Relaxed structures from a DFT study of interstitial H in amorphous In-Zn oxide (In:Zn = 5:1)

They can include metastable forms and reference structures, such as a clean host or a free molecule. Learned potentials proposed many of the starting structures, and made any amorphous part.

A periodic cell (HIn60O102Zn12, charge +1), relaxed in HSE06:
175
Lattice="13.2983 0 0 0 13.2983 0 0 0 13.2983" pbc="T T T"
O 5.952 11.194 0.072
In 12.537 5.329 0.264
In 0.747 11.689 0.319
Zn 6.306 13.122 0.258
O 11.056 6.869 0.378
In 7.944 10.421 0.368
In 6.812 5.428 0.454
In 4.302 7.523 0.474
O 0.736 0.61 0.56
O 0.472 3.68 0.579
O 8.617 8.39 0.555
In 10.943 9.012 0.746
O 3.228 2.674 0.782
O 2.912 12.151 0.8
O 0.634 6.793 0.945
O 13.008 9.848 0.93
In 10.104 13.078 0.893
O 2.972 8.952 1.064
O 10.043 10.937 1.189
O 3.38 5.528 1.414
Zn 10.506 3.432 1.717
O 5.966 7.094 1.702
O 6.169 0.993 1.805
O 11.474 1.393 1.759
In 5.055 2.663 1.853
O 8.599 5.744 1.956
In 1.872 3.747 2.122
O 6.1 4.432 2.222
O 11.685 4.835 2.372
Zn 10.496 6.401 2.38
In 7.882 7.826 2.498
O 0.791 11.833 2.498
In 0.089 0.564 2.629
O 8.987 2.735 2.643
O 7.644 10.002 2.583
Zn 4.773 5.864 2.848
In 1.292 7.179 2.797
O 10.257 8.379 2.819
Zn 2.81 11.902 2.782
O 9.274 13.022 2.833
Zn 13.068 10.242 2.926
In 7.53 0.998 3.277
O 0.885 2.313 3.309
In 9.575 10.761 3.255
O 3.64 3.12 3.407
In 7.83 4.348 3.364
O 1.113 5.207 3.568
In 10.495 1.375 3.737
O 0.064 8.506 3.724
O 3.051 7.387 3.811
O 4.154 10.936 3.836
O 2.997 0.083 3.975
O 12.036 0.038 4.063
O 11.474 10.49 4.148
O 7.658 6.733 4.336
In 6.474 10.617 4.286
O 6.553 2.717 4.352
In 12.395 4.625 4.373
O 6.581 12.725 4.377
O 10.984 6.228 4.645
O 5.705 8.777 4.637
In 3.673 9.14 4.748
In 2.259 1.81 4.799
O 4.775 5.504 4.785
In 11.537 8.35 4.755
O 11.27 2.95 4.871
O 8.771 1.322 4.975
In 2.597 5.529 5.048
O 8.531 10.903 5.104
In 4.758 3.402 5.211
In 4.612 12.831 5.159
Zn 6.005 7.057 5.377
O 8.1 4.505 5.523
In 11.953 11.998 5.583
H 7.241 4.913 5.689
In 9.191 6.366 5.74
In 8.373 12.853 5.94
O 4.192 1.427 5.98
O 2.656 3.638 5.956
O 9.841 8.338 6.048
O 0.765 1.342 6.227
In 7.532 2.531 6.33
O 0.005 4.795 6.253
O 10.621 0.138 6.538
O 0.391 11.465 6.536
O 5.359 11.459 6.518
O 2.117 6.662 6.594
O 3.291 9.264 6.742
In 11.054 2.177 6.759
O 12.493 8.197 6.783
Zn 9.178 10.054 6.867
O 7.036 0.728 7.153
O 5.682 3.562 7.179
O 11.058 10.806 7.158
In 0.946 3.191 7.316
O 5.672 7.076 7.291
O 9.225 2.848 7.461
In 0.219 6.49 7.47
In 1.049 13.161 7.644
O 8.547 11.793 7.743
O 9.046 6.205 7.841
In 3.465 7.467 7.872
In 12.881 9.997 7.863
In 4.41 1.791 8.014
In 10.511 7.722 8.027
In 4.043 10.706 8.061
O 12.288 2.789 8.213
In 6.612 12.278 8.309
In 10.5 12.427 8.427
O 2.263 1.794 8.472
In 5.804 5.28 8.481
Zn 6.876 8.429 8.517
O 8.745 9.008 8.555
O 2.43 11.943 8.588
O 4.747 13.125 8.647
O 11.902 6.201 8.858
O 12.629 12.939 8.876
O 6.002 10.238 8.956
O 1.404 7.18 9.094
O 0.97 4.213 9.223
O 4.008 5.931 9.337
In 8.996 2.641 9.433
O 11.486 9.003 9.372
O 3.724 8.872 9.457
O 7.23 4.13 9.628
O 0.619 10.287 9.631
O 10.029 0.848 9.699
In 12.16 4.199 9.77
O 6.663 6.925 9.807
In 8.546 5.825 9.934
O 4.875 2.257 10.012
O 10.097 4.201 10.275
In 1.713 2.426 10.383
In 1.851 8.775 10.373
In 9.579 9.613 10.444
O 10.213 11.672 10.388
In 1.739 5.689 10.544
O 6.852 12.672 10.458
In 1.855 11.855 10.575
In 4.699 0.195 10.679
In 12.016 0.287 10.725
O 9.748 7.268 10.809
In 11.866 7.316 10.78
In 4.771 7.355 10.775
O 13.001 2.173 11.082
Zn 12.474 10.26 11.131
In 6.061 10.603 11.06
O 4.093 11.507 11.11
O 2.432 0.57 11.213
In 6.345 2.94 11.234
In 8.8 13.132 11.186
O 8.256 2.146 11.396
O 2.573 4.005 11.423
O 12.891 5.518 11.4
O 0.118 8.414 11.533
O 7.95 10.091 11.601
O 2.671 7.234 11.749
O 13.248 12.052 11.677
O 10.979 9.388 12.014
Zn 9.457 3.703 12.124
O 5.027 8.922 12.177
O 1.936 10.329 12.199
O 8.277 5.296 12.283
O 10.969 0.59 12.498
O 5.136 6.09 12.475
O 4.935 0.823 12.62
Zn 9.301 6.941 12.735
In 3.803 4.461 12.926
O 5.76 3.598 13.065
In 3.905 10.565 13.098
In 12.539 2.094 13.187
O 11.025 3.658 13.178
O 8.278 12.73 13.183
In 2.892 0.796 13.266
In 1.183 8.505 13.274

A periodic cell (HIn60O102Zn12, charge -1), relaxed in r2SCAN:
175
Lattice="13.2983 0 0 0 13.2983 0 0 0 13.2983" pbc="T T T"
O 5.953 11.225 0.006
In 12.523 5.34 0.246
Zn 6.337 13.13 0.243
In 0.797 11.718 0.305
In 7.966 10.396 0.392
O 0.809 0.62 0.537
In 6.865 5.443 0.513
In 4.29 7.508 0.479
O 0.45 3.68 0.584
In 11.065 8.952 0.643
O 8.698 8.342 0.679
O 3.281 2.68 0.807
O 2.977 12.174 0.783
O 0.671 6.783 0.918
O 13.125 9.899 0.917
In 10.164 12.958 0.903
O 2.999 8.984 1.075
O 10.09 10.836 1.234
O 3.389 5.528 1.407
Zn 10.091 4.023 1.645
O 11.582 1.155 1.68
O 5.97 7.122 1.722
O 6.132 0.971 1.797
O 8.756 5.61 1.928
In 5.096 2.704 1.954
H 11.596 7.912 2.015
In 1.881 3.778 2.093
O 6.091 4.512 2.29
O 11.62 5.091 2.309
O 8.97 2.732 2.545
O 7.506 10.126 2.538
O 0.857 11.81 2.533
In 0.148 0.524 2.644
Zn 10.457 6.679 2.69
In 7.722 7.943 2.673
In 1.188 7.223 2.813
Zn 2.857 11.885 2.767
O 9.287 13.002 2.828
Zn 4.73 5.919 2.891
Zn 13.076 10.228 2.927
In 7.582 1.026 3.218
O 0.9 2.326 3.271
In 9.528 10.655 3.284
O 3.619 3.193 3.439
O 9.681 8.437 3.396
In 7.807 4.405 3.497
O 1.068 5.221 3.534
In 10.524 1.467 3.567
O 3.043 7.364 3.721
O 0.055 8.546 3.846
O 4.178 10.931 3.839
O 3.077 0.138 3.867
O 12.046 0.094 4.08
O 11.486 10.48 4.141
O 6.505 2.71 4.318
In 12.367 4.689 4.319
O 7.55 6.549 4.33
In 6.455 10.651 4.368
O 6.63 12.785 4.366
O 5.789 8.695 4.531
O 10.999 6.285 4.699
In 3.721 9.079 4.683
In 2.283 1.831 4.762
O 11.388 2.939 4.777
O 4.687 5.548 4.829
O 8.839 1.377 4.927
In 11.467 8.409 4.917
In 2.514 5.522 5.053
O 8.511 10.895 5.145
In 4.66 12.888 5.117
In 4.773 3.463 5.244
O 8.572 4.311 5.385
Zn 6.004 6.982 5.431
In 11.947 12.02 5.558
In 9.103 6.238 5.809
In 8.402 12.918 5.9
O 4.175 1.446 5.955
O 2.657 3.649 5.99
O 0.781 1.321 6.17
O 0.027 4.807 6.218
O 9.773 8.22 6.227
In 7.621 2.668 6.271
O 5.439 11.448 6.433
O 10.627 0.158 6.533
O 2.06 6.756 6.541
O 0.381 11.455 6.528
In 11.037 2.217 6.671
O 3.39 9.254 6.692
O 12.498 8.205 6.813
Zn 9.144 10.033 6.88
O 7.046 0.83 7.128
O 11.025 10.8 7.12
O 5.685 3.573 7.199
In 0.94 3.165 7.286
O 5.654 7.095 7.323
O 9.268 2.849 7.514
In 0.175 6.482 7.482
In 1.074 13.153 7.616
O 8.565 11.831 7.708
O 8.87 6.136 7.945
In 3.451 7.455 7.852
In 12.828 9.993 7.874
In 4.461 1.794 7.979
In 4.095 10.711 8.025
O 12.294 2.762 8.172
In 10.377 7.633 8.189
In 6.668 12.325 8.287
O 2.269 1.722 8.448
In 10.505 12.462 8.404
In 5.82 5.26 8.511
Zn 6.856 8.4 8.518
O 8.676 9.056 8.572
O 2.449 11.905 8.554
O 4.761 13.084 8.569
O 11.863 6.152 8.891
O 6.021 10.254 8.933
O 12.657 12.92 8.868
O 1.41 7.152 9.08
O 1.015 4.161 9.19
O 3.975 5.904 9.337
O 3.719 8.869 9.441
O 11.474 8.982 9.401
In 8.94 2.632 9.46
O 0.61 10.292 9.621
O 10.06 0.881 9.691
O 7.172 4.05 9.726
In 12.175 4.126 9.789
O 6.623 6.91 9.834
O 4.838 2.228 9.989
In 8.477 5.764 10.038
O 10.095 4.17 10.323
O 10.193 11.69 10.344
In 1.735 2.399 10.365
In 1.832 8.76 10.351
In 9.572 9.642 10.435
O 6.89 12.688 10.449
In 1.78 5.643 10.525
In 1.859 11.845 10.546
In 4.69 0.157 10.618
In 12.027 0.297 10.714
O 9.661 7.344 10.702
In 4.753 7.353 10.778
In 11.832 7.216 10.897
In 6.094 10.609 11.049
O 12.994 2.186 11.106
Zn 12.48 10.259 11.092
O 4.104 11.493 11.066
O 2.476 0.553 11.206
In 8.865 13.172 11.237
In 6.279 2.758 11.353
O 2.635 3.956 11.423
O 13.018 5.417 11.354
O 8.258 2.099 11.464
O 0.1 8.423 11.528
O 7.935 9.981 11.64
O 13.267 12.071 11.658
O 2.681 7.228 11.759
O 10.948 9.604 12.029
Zn 9.448 3.649 12.144
O 5.041 8.913 12.181
O 1.969 10.325 12.164
O 8.302 5.304 12.293
O 10.862 0.551 12.432
O 5.055 0.916 12.519
O 5.176 6.087 12.488
Zn 9.25 7.007 12.69
In 3.859 4.45 12.934
O 11.189 6.868 12.965
In 3.93 10.558 13.083
In 12.479 2.094 13.248
O 5.822 3.6 13.157
O 10.975 3.655 13.25
O 8.291 12.655 13.214
In 2.953 0.825 13.26
In 1.222 8.507 13.253

A periodic cell (HIn60O102Zn12, charge -1), relaxed in HSE06:
175
Lattice="13.2983 0 0 0 13.2983 0 0 0 13.2983" pbc="T T T"
O 5.959 11.188 0.021
In 12.53 5.34 0.25
In 0.807 11.704 0.309
Zn 6.328 13.103 0.266
In 7.967 10.383 0.382
O 0.796 0.597 0.546
In 6.856 5.413 0.497
In 4.322 7.503 0.469
O 0.433 3.676 0.614
In 11.066 8.964 0.626
O 8.699 8.338 0.667
O 3.264 2.668 0.791
O 2.953 12.136 0.793
O 0.672 6.791 0.92
O 13.146 9.898 0.901
In 10.14 12.957 0.903
O 3.023 8.961 1.035
O 10.074 10.837 1.238
O 3.403 5.505 1.395
O 11.576 1.141 1.682
Zn 10.104 4.031 1.665
O 5.987 7.08 1.707
O 6.171 0.986 1.805
In 5.081 2.67 1.908
O 8.749 5.602 1.933
H 11.599 7.963 1.997
In 1.882 3.741 2.103
O 6.123 4.446 2.253
O 11.634 5.106 2.325
O 7.511 10.092 2.526
O 0.844 11.807 2.545
In 0.125 0.502 2.644
O 8.989 2.743 2.58
In 7.749 7.913 2.64
Zn 10.463 6.677 2.698
In 1.162 7.197 2.82
Zn 2.854 11.889 2.791
O 9.276 13.016 2.816
Zn 4.756 5.833 2.851
Zn 13.062 10.218 2.92
In 7.583 1.031 3.243
O 0.943 2.265 3.263
In 9.522 10.628 3.284
O 3.646 3.155 3.419
O 9.684 8.429 3.396
In 7.81 4.395 3.504
O 1.073 5.197 3.539
In 10.52 1.459 3.571
O 2.98 7.391 3.76
O 0.013 8.52 3.82
O 4.186 10.912 3.841
O 3.082 0.104 3.941
O 12.039 0.102 4.096
O 11.472 10.485 4.152
O 6.516 2.711 4.349
In 12.358 4.699 4.342
O 7.559 6.562 4.316
In 6.438 10.65 4.31
O 6.61 12.77 4.364
O 5.769 8.718 4.557
O 10.994 6.287 4.711
In 3.715 9.085 4.696
In 2.286 1.81 4.781
O 11.392 2.938 4.777
O 4.685 5.527 4.786
O 8.843 1.356 4.932
In 11.467 8.411 4.921
In 2.527 5.534 5.04
O 8.491 10.9 5.127
In 4.766 3.445 5.241
In 4.673 12.904 5.167
O 8.519 4.338 5.409
Zn 5.993 6.983 5.398
In 11.933 12.023 5.564
In 9.102 6.253 5.802
In 8.387 12.906 5.899
O 4.174 1.46 5.99
O 2.639 3.651 5.951
O 0.805 1.331 6.21
O 0.015 4.826 6.232
O 9.79 8.228 6.227
In 7.616 2.659 6.273
O 10.635 0.161 6.548
O 0.356 11.474 6.546
O 5.398 11.479 6.485
O 2.088 6.706 6.57
In 11.044 2.211 6.664
O 3.38 9.248 6.699
O 12.522 8.23 6.806
Zn 9.142 10.047 6.879
O 7.048 0.815 7.096
O 11.021 10.816 7.133
O 5.658 3.58 7.206
In 0.943 3.184 7.29
O 5.654 7.092 7.299
O 9.268 2.817 7.502
In 0.187 6.508 7.473
In 1.059 13.153 7.637
O 8.547 11.845 7.708
O 8.917 6.155 7.931
In 3.46 7.456 7.855
In 12.819 10.008 7.88
In 4.428 1.827 8.02
In 4.08 10.7 8.032
O 12.28 2.802 8.155
In 10.39 7.657 8.181
In 6.645 12.346 8.291
In 10.492 12.471 8.41
O 2.268 1.769 8.477
In 5.819 5.287 8.476
Zn 6.851 8.428 8.53
O 8.683 9.062 8.575
O 2.464 11.931 8.56
O 4.775 13.152 8.623
O 11.879 6.19 8.887
O 6.005 10.272 8.945
O 12.647 12.935 8.884
O 1.414 7.146 9.08
O 0.998 4.163 9.2
O 3.998 5.914 9.326
In 9.008 2.643 9.449
O 3.713 8.864 9.434
O 11.472 8.992 9.399
O 0.63 10.29 9.604
O 10.069 0.876 9.708
O 7.209 4.101 9.664
In 12.175 4.178 9.748
O 6.62 6.92 9.817
O 4.875 2.252 10.029
In 8.486 5.8 10.004
O 10.113 4.199 10.305
In 1.832 8.754 10.341
O 10.169 11.692 10.336
In 1.706 2.402 10.389
In 9.574 9.65 10.434
In 1.756 5.649 10.528
O 6.898 12.689 10.455
In 1.884 11.844 10.55
In 4.717 0.188 10.665
In 12.035 0.281 10.738
O 9.668 7.345 10.703
In 4.747 7.346 10.772
In 11.831 7.23 10.905
O 12.996 2.155 11.138
Zn 12.505 10.252 11.095
In 6.099 10.621 11.052
O 4.121 11.507 11.076
O 2.464 0.557 11.205
In 8.862 13.175 11.232
In 6.346 2.903 11.264
O 13.004 5.422 11.349
O 8.269 2.14 11.419
O 2.61 3.971 11.42
O 0.109 8.417 11.524
O 7.934 9.982 11.634
O 2.673 7.221 11.733
O 13.288 12.057 11.66
O 10.957 9.594 12.018
Zn 9.476 3.681 12.126
O 1.983 10.312 12.142
O 5.042 8.902 12.162
O 8.283 5.301 12.281
O 10.859 0.527 12.44
O 5.163 6.075 12.48
O 4.972 0.825 12.604
Zn 9.258 6.995 12.685
In 3.845 4.437 12.921
O 11.195 6.856 12.962
O 5.804 3.59 13.096
In 3.933 10.55 13.067
In 1.238 8.498 13.242
O 8.288 12.651 13.198
In 2.922 0.794 13.264
In 12.474 2.089 13.262
O 10.975 3.651 13.266

A periodic cell (HIn60O102Zn12, charge -1), relaxed in r2SCAN:
175
Lattice="13.2983 0 0 0 13.2983 0 0 0 13.2983" pbc="T T T"
O 5.948 11.259 0.034
Zn 6.317 13.163 0.236
In 12.577 5.352 0.275
In 0.761 11.707 0.29
In 7.96 10.44 0.364
O 0.75 0.611 0.532
In 6.823 5.503 0.495
O 11.115 6.92 0.452
O 0.471 3.654 0.552
O 8.719 8.417 0.556
In 10.989 9.05 0.735
O 3.259 2.657 0.784
In 4.479 7.834 0.801
O 2.97 12.232 0.772
O 2.957 9.203 0.921
O 13.03 9.875 0.913
In 10.121 13.065 0.879
O 0.74 6.765 0.979
O 10.107 10.955 1.222
Zn 10.085 3.921 1.611
O 3.235 5.311 1.581
O 11.54 1.215 1.692
O 6.218 7.197 1.696
O 6.13 1.021 1.777
In 5.066 2.747 1.915
O 8.758 5.57 1.905
In 1.857 3.697 2.138
O 6.034 4.575 2.313
O 11.681 4.852 2.323
Zn 10.605 6.482 2.47
O 0.863 11.774 2.492
In 0.108 0.48 2.629
O 8.93 2.72 2.557
In 8.02 7.892 2.557
O 7.674 10.063 2.573
Zn 2.889 11.836 2.732
O 9.249 13.04 2.819
Zn 4.618 5.86 2.93
In 1.505 7.108 2.851
O 3.592 7.632 2.927
O 10.2 8.39 2.901
Zn 13.132 10.18 2.915
In 7.532 1.05 3.249
O 0.869 2.255 3.304
In 9.62 10.831 3.27
O 3.624 3.032 3.461
In 7.789 4.421 3.47
In 10.502 1.481 3.596
O 1.1 5.148 3.576
O 0.044 8.399 3.579
O 4.275 10.885 3.751
O 11.97 0.018 4.025
O 2.957 13.267 4
O 11.53 10.446 4.151
O 6.481 2.74 4.325
In 12.394 4.618 4.309
O 7.673 6.641 4.288
In 6.519 10.622 4.325
O 6.63 12.758 4.378
In 3.805 8.995 4.546
O 11.013 6.219 4.649
O 5.858 8.728 4.716
In 2.276 1.756 4.782
O 11.372 2.91 4.842
H 2.162 7.329 4.827
In 11.568 8.316 4.795
O 8.815 1.385 4.944
O 4.541 5.608 4.894
O 8.579 10.907 5.118
In 4.646 12.832 5.123
In 4.721 3.493 5.232
O 8.483 4.326 5.382
In 2.274 5.471 5.351
Zn 6.059 6.935 5.375
In 11.951 12.003 5.562
In 9.152 6.195 5.786
O 4.204 1.417 5.935
In 8.409 12.918 5.92
O 2.636 3.539 6.029
O 9.827 8.212 6.125
O 0.732 1.297 6.177
O 0.137 4.829 6.167
In 7.561 2.669 6.273
O 10.603 0.131 6.535
O 0.378 11.432 6.521
O 5.406 11.428 6.461
O 3.371 9.184 6.568
In 10.963 2.192 6.721
O 12.645 8.194 6.677
Zn 9.171 10.014 6.852
O 7.072 0.816 7.149
O 11.027 10.784 7.122
O 5.641 3.585 7.206
O 2.187 6.251 7.232
In 0.902 3.125 7.321
O 5.738 7.032 7.323
O 9.203 2.884 7.526
In 0.107 6.451 7.53
In 1.046 13.136 7.606
O 8.534 11.778 7.704
In 3.67 7.489 7.782
In 12.827 9.942 7.832
O 8.75 6.156 7.938
In 4.398 1.815 7.957
In 4.036 10.665 7.982
In 10.288 7.594 8.132
O 12.251 2.788 8.167
In 6.611 12.295 8.24
In 10.484 12.422 8.405
O 2.218 1.719 8.472
O 2.41 11.871 8.536
O 4.72 13.107 8.536
In 5.817 5.242 8.575
Zn 6.864 8.364 8.553
O 8.686 9.026 8.574
O 11.701 6.023 8.731
O 5.974 10.196 8.907
O 12.63 12.966 8.86
O 0.944 4.158 9.229
O 11.451 8.91 9.296
O 3.983 5.967 9.44
O 0.809 7.201 9.377
O 3.591 8.878 9.372
In 8.827 2.606 9.461
O 0.491 10.326 9.631
O 9.984 0.861 9.662
O 7.132 4.065 9.783
In 12.103 4.082 9.844
O 6.6 6.924 9.924
O 4.778 2.258 9.967
In 8.487 5.776 10.09
O 10.02 4.119 10.316
O 10.214 11.666 10.346
In 1.714 2.429 10.393
In 1.878 5.669 10.377
In 1.735 8.805 10.359
In 9.592 9.588 10.45
O 6.856 12.679 10.396
In 1.759 11.89 10.507
In 4.66 0.177 10.574
In 12.065 7.237 10.585
In 11.967 0.339 10.694
O 9.838 7.252 10.791
In 4.698 7.383 10.911
In 6.09 10.619 11.004
O 4.107 11.511 11.002
O 12.957 2.216 11.091
O 2.442 0.563 11.194
Zn 12.416 10.333 11.191
In 8.815 13.129 11.197
In 6.183 2.739 11.4
O 2.622 4.012 11.417
O 12.832 5.441 11.408
O 8.176 2.08 11.474
O 13.296 8.525 11.64
O 7.949 10.078 11.594
O 2.584 7.28 11.663
O 13.189 12.133 11.669
Zn 9.387 3.611 12.14
O 10.887 9.61 12.063
O 1.898 10.428 12.101
O 5.062 8.998 12.185
O 8.308 5.338 12.315
O 10.821 0.637 12.413
O 5.064 0.95 12.47
O 4.995 6.261 12.731
Zn 9.415 6.954 12.737
In 3.725 4.569 13.009
In 3.893 10.674 12.976
O 5.729 3.713 13.137
In 2.906 0.846 13.24
In 12.453 2.118 13.243
O 10.948 3.686 13.204
O 8.27 12.685 13.194
In 1.206 8.484 13.28

A periodic cell (HIn60O102Zn12, charge -1), relaxed in HSE06:
175
Lattice="13.2983 0 0 0 13.2983 0 0 0 13.2983" pbc="T T T"
O 5.954 11.253 0.041
Zn 6.319 13.164 0.245
In 12.56 5.348 0.284
In 0.78 11.703 0.286
In 7.961 10.442 0.351
O 0.743 0.588 0.532
In 6.809 5.503 0.504
O 11.118 6.94 0.476
O 0.437 3.643 0.574
O 8.751 8.443 0.555
In 10.989 9.065 0.717
O 3.255 2.637 0.781
In 4.505 7.832 0.8
O 2.981 12.227 0.772
O 2.982 9.17 0.88
O 13.04 9.877 0.901
In 10.115 13.061 0.879
O 0.747 6.764 0.97
O 10.125 10.961 1.229
Zn 10.078 3.937 1.643
O 3.206 5.262 1.58
O 11.534 1.197 1.703
O 6.255 7.229 1.65
O 6.156 1.058 1.774
In 5.058 2.755 1.911
O 8.745 5.571 1.923
In 1.84 3.658 2.139
O 6.024 4.584 2.316
O 11.674 4.874 2.343
Zn 10.605 6.505 2.473
In 8.035 7.899 2.548
O 7.692 10.069 2.547
O 0.873 11.769 2.489
In 0.087 0.453 2.619
O 8.931 2.732 2.597
Zn 2.909 11.869 2.748
O 9.245 13.045 2.808
Zn 4.542 5.802 2.949
In 1.471 7.065 2.86
O 3.561 7.613 2.931
O 10.188 8.403 2.925
Zn 13.132 10.172 2.912
In 7.538 1.063 3.253
O 0.923 2.177 3.289
In 9.632 10.822 3.266
O 3.638 3.023 3.468
In 7.777 4.43 3.483
In 10.502 1.472 3.604
O 1.076 5.101 3.576
O 0.027 8.38 3.563
O 4.313 10.868 3.699
O 11.971 0.021 4.041
O 2.994 13.241 4.074
O 11.532 10.45 4.164
In 6.519 10.64 4.247
O 6.479 2.746 4.336
In 12.372 4.63 4.329
O 7.696 6.664 4.288
O 6.623 12.755 4.361
In 3.846 9.005 4.497
O 11.014 6.228 4.678
O 5.886 8.752 4.69
In 2.287 1.737 4.801
H 2.101 7.254 4.815
In 11.578 8.32 4.812
O 8.818 1.369 4.94
O 11.375 2.906 4.85
O 4.535 5.602 4.908
O 8.574 10.912 5.097
In 4.715 3.494 5.244
In 4.688 12.877 5.177
Zn 6.066 6.95 5.35
O 8.435 4.352 5.406
In 2.236 5.455 5.372
In 11.944 12.009 5.574
In 9.153 6.206 5.793
In 8.41 12.907 5.909
O 4.204 1.448 5.967
O 2.618 3.537 6.027
O 0.764 1.298 6.215
O 0.136 4.845 6.18
O 9.86 8.202 6.165
In 7.552 2.653 6.263
O 10.605 0.14 6.545
O 3.392 9.16 6.504
O 0.356 11.45 6.546
O 5.361 11.448 6.493
In 10.951 2.197 6.727
O 12.713 8.23 6.652
Zn 9.179 10.022 6.852
O 7.05 0.784 7.081
O 11.023 10.805 7.138
O 5.64 3.59 7.212
In 0.893 3.127 7.337
O 2.19 6.244 7.263
O 5.755 7.041 7.306
O 9.176 2.831 7.529
In 0.097 6.48 7.522
In 1.033 13.132 7.633
In 3.696 7.485 7.726
O 8.518 11.791 7.696
In 12.812 9.949 7.837
O 8.732 6.155 7.945
In 4.368 1.851 7.989
In 4.01 10.638 7.958
O 12.23 2.832 8.155
In 10.251 7.589 8.175
In 6.588 12.305 8.229
In 10.464 12.441 8.409
O 2.21 1.752 8.507
In 5.873 5.258 8.54
O 2.43 11.892 8.544
Zn 6.861 8.391 8.567
O 8.688 9.042 8.588
O 4.734 13.168 8.555
O 11.693 6.042 8.71
O 5.949 10.209 8.909
O 12.61 12.983 8.868
O 0.93 4.153 9.248
O 3.562 8.87 9.303
O 11.457 8.898 9.293
O 4.042 5.967 9.399
O 0.797 7.15 9.392
In 8.835 2.618 9.472
O 0.525 10.303 9.613
O 9.971 0.864 9.684
O 7.141 4.086 9.782
In 12.091 4.112 9.838
O 6.601 6.936 9.92
O 4.797 2.273 9.987
In 8.479 5.783 10.108
In 2.025 5.65 10.225
O 10.006 4.128 10.309
In 1.737 8.764 10.334
O 10.189 11.674 10.336
In 1.683 2.429 10.425
O 6.858 12.67 10.385
In 9.599 9.603 10.457
In 1.795 11.868 10.516
In 4.666 0.191 10.581
In 12.075 7.23 10.579
In 11.973 0.318 10.712
O 9.829 7.259 10.777
In 4.718 7.375 10.911
In 6.093 10.63 10.995
O 4.116 11.529 11.019
O 12.95 2.195 11.107
O 2.442 0.564 11.202
Zn 12.459 10.311 11.188
In 8.802 13.126 11.187
In 6.186 2.753 11.406
O 2.624 4.025 11.399
O 12.666 5.426 11.44
O 8.164 2.093 11.465
O 2.621 7.25 11.579
O 0.027 8.503 11.634
O 7.947 10.081 11.59
O 13.219 12.116 11.656
O 10.912 9.603 12.045
Zn 9.39 3.632 12.138
O 1.91 10.422 12.108
O 5.069 9.005 12.152
O 8.297 5.357 12.333
O 10.848 0.612 12.429
O 5.066 0.945 12.473
O 4.973 6.259 12.743
Zn 9.428 6.965 12.735
In 3.705 4.564 13.006
In 3.904 10.669 12.972
O 5.711 3.727 13.13
In 2.906 0.831 13.237
O 10.92 3.655 13.24
O 8.281 12.679 13.179
In 12.433 2.109 13.251
In 1.208 8.483 13.282
